Relaxed crystal structures

Co3NiBeB3 (P21/m), relaxed in PBEsol:
{"group": "P2_1/m", "cell": {"a": 10.174, "b": 3.111, "c": 3.942, "beta": 90.1}, "sites": [["Ni", "2e", 0.0979, 0.25, 0.1357], ["Co", "2e", 0.3404, 0.25, 0.369], ["Co", "2e", 0.586, 0.25, 0.1312], ["Co", "2e", 0.8283, 0.25, 0.3622], ["Be", "2e", 0.0195, 0.25, 0.6496], ["B", "2e", 0.2698, 0.25, 0.869], ["B", "2e", 0.5163, 0.25, 0.6272], ["B", "2e", 0.7612, 0.25, 0.8678]]}

Co3NiBeB3 (Pmn21), relaxed in PBEsol:
{"group": "Pmn2_1", "cell": {"a": 6.291, "b": 3.936, "c": 5.017}, "sites": [["Ni", "2a", 0, 0.8859, 0.177], ["Co", "2a", 0, 0.1109, 0.6704], ["Co", "4b", 0.2543, 0.6233, 0.8249], ["Be", "2a", 0, 0.3897, 0.0278], ["B", "2a", 0, 0.6116, 0.5392], ["B", "4b", 0.2561, 0.1246, 0.9658]]}

Co3NiBeB3 (Pmc21), relaxed in PBEsol:
{"group": "Pmc2_1", "cell": {"a": 6.306, "b": 3.946, "c": 5.01}, "sites": [["Ni", "2a", 0, 0.8963, 0.177], ["Co", "2b", 0.5, 0.8799, 0.1794], ["Co", "4c", 0.2637, 0.6238, 0.8251], ["Be", "2a", 0, 0.4004, 0.0347], ["B", "2b", 0.5, 0.3755, 0.0353], ["B", "4c", 0.2576, 0.1244, 0.9654]]}
